Relaxed surfaces of PtLiZn2 (Fm-3m)

Miller indices refer to the conventional cell with roughly a = 6.0 Å. A slab's termination, or an adsorbate's site, needn't be the most stable one. Unless it was free, the lattice is the bulk crystal's, which may come from another functional.

A (111) slab (3 Li, 3 Pt and 6 Zn atoms), relaxed in RPBE with the first 4 atoms held:
12
Lattice="4.3609 0 0 -2.1805 3.7767 0 0 0 24.0118" pbc="T T F"
Li 2.18 1.259 10.671
Zn 0 0 11.561
Pt 0 2.518 12.451
Zn 2.18 1.259 13.341
Li 0 2.518 7.182
Zn 2.18 1.259 8.096
Pt 0 0 8.825
Zn 0 2.518 9.802
Li 0 0 14.177
Zn 0 2.518 15.261
Pt 2.18 1.259 15.933
Zn 0 0 16.766

A (111) slab with H added as an adsorbate (1 H, 9 Li, 9 Pt and 18 Zn atoms), relaxed in RPBE with the first 24 atoms held:
37
Lattice="0 7.5533 0 -6.5414 3.7767 0 0 0 24.0118" pbc="T T F"
Zn 0 0 5.996
Zn -2.18 3.777 5.996
Zn -4.361 7.553 5.996
Pt -2.18 1.259 6.828
Pt -4.361 5.036 6.828
Pt 0 5.036 6.828
Zn -4.361 2.518 7.501
Zn 0 2.518 7.501
Zn -2.18 6.294 7.501
Li 0 0 8.585
Li -2.18 3.777 8.585
Li -4.361 7.553 8.585
Zn -2.18 1.259 9.421
Zn -4.361 5.036 9.421
Zn 0 5.036 9.421
Pt -4.361 2.518 10.311
Pt 0 2.518 10.311
Pt -2.18 6.294 10.311
Zn 0 0 11.201
Zn -2.18 3.777 11.201
Zn -4.361 7.553 11.201
Li -2.18 1.259 12.091
Li -4.361 5.036 12.091
Li 0 5.036 12.091
Zn -4.4 2.541 12.94
Zn -0.001 2.475 12.94
Zn -2.144 6.316 12.94
Pt -2.182 3.778 13.889
Pt -4.363 7.554 13.889
Pt -0.004 0.002 14.173
Zn -2.266 1.308 14.633
Zn -0.003 4.941 14.633
Zn -4.281 5.084 14.633
Li -0.004 2.42 15.569
Li -4.446 2.567 15.566
Li -2.099 6.346 15.568
H 0 -0.001 15.832

A (111) slab with H added as an adsorbate (1 H, 9 Li, 9 Pt and 18 Zn atoms), relaxed in RPBE with the first 24 atoms held:
37
Lattice="0 7.5533 0 -6.5414 3.7767 0 0 0 24.0118" pbc="T T F"
Li -4.361 2.518 5.932
Li 0 2.518 5.932
Li -2.18 6.294 5.932
Zn -2.18 1.259 6.846
Zn -4.361 5.036 6.846
Zn 0 5.036 6.846
Pt 0 0 7.575
Pt -2.18 3.777 7.575
Pt -4.361 7.553 7.575
Zn -4.361 2.518 8.552
Zn 0 2.518 8.552
Zn -2.18 6.294 8.552
Li -2.18 1.259 9.421
Li -4.361 5.036 9.421
Li 0 5.036 9.421
Zn 0 0 10.311
Zn -2.18 3.777 10.311
Zn -4.361 7.553 10.311
Pt -4.361 2.518 11.201
Pt 0 2.518 11.201
Pt -2.18 6.294 11.201
Zn -2.18 1.259 12.091
Zn -4.361 5.036 12.091
Zn 0 5.036 12.091
Li -2.16 3.787 12.917
Li -4.34 7.541 12.921
Li -6.54 11.306 12.917
Zn -4.354 2.515 13.959
Zn -6.536 6.29 13.959
Zn -2.148 6.276 14.001
Pt -4.347 5.036 14.657
Pt -2.174 8.8 14.657
Pt -6.525 8.803 14.804
Zn -6.529 3.805 15.517
Zn -2.199 3.752 15.517
Zn -4.311 7.524 15.528
H -5.958 8.475 16.332

A (111) slab with H added as an adsorbate (1 H, 9 Li, 9 Pt and 18 Zn atoms), relaxed in RPBE with the first 24 atoms held:
37
Lattice="0 7.5533 0 -6.5414 3.7767 0 0 0 24.0118" pbc="T T F"
Zn 0 0 5.996
Zn -2.18 3.777 5.996
Zn -4.361 7.553 5.996
Pt -2.18 1.259 6.828
Pt -4.361 5.036 6.828
Pt 0 5.036 6.828
Zn -4.361 2.518 7.501
Zn 0 2.518 7.501
Zn -2.18 6.294 7.501
Li 0 0 8.585
Li -2.18 3.777 8.585
Li -4.361 7.553 8.585
Zn -2.18 1.259 9.421
Zn -4.361 5.036 9.421
Zn 0 5.036 9.421
Pt -4.361 2.518 10.311
Pt 0 2.518 10.311
Pt -2.18 6.294 10.311
Zn 0 0 11.201
Zn -2.18 3.777 11.201
Zn -4.361 7.553 11.201
Li -2.18 1.259 12.091
Li -4.361 5.036 12.091
Li 0 5.036 12.091
Zn -4.361 2.548 12.935
Zn -6.509 6.274 13.002
Zn -2.213 6.274 13.002
Pt -2.171 3.73 13.868
Pt -0.009 7.507 13.868
Pt -4.361 7.619 13.869
Zn -4.361 4.963 14.64
Zn -2.107 1.242 14.676
Zn -0.073 5.019 14.676
Li -4.361 9.989 15.538
Li -6.227 6.255 15.711
Li -2.495 6.255 15.711
H -4.361 5.471 16.27
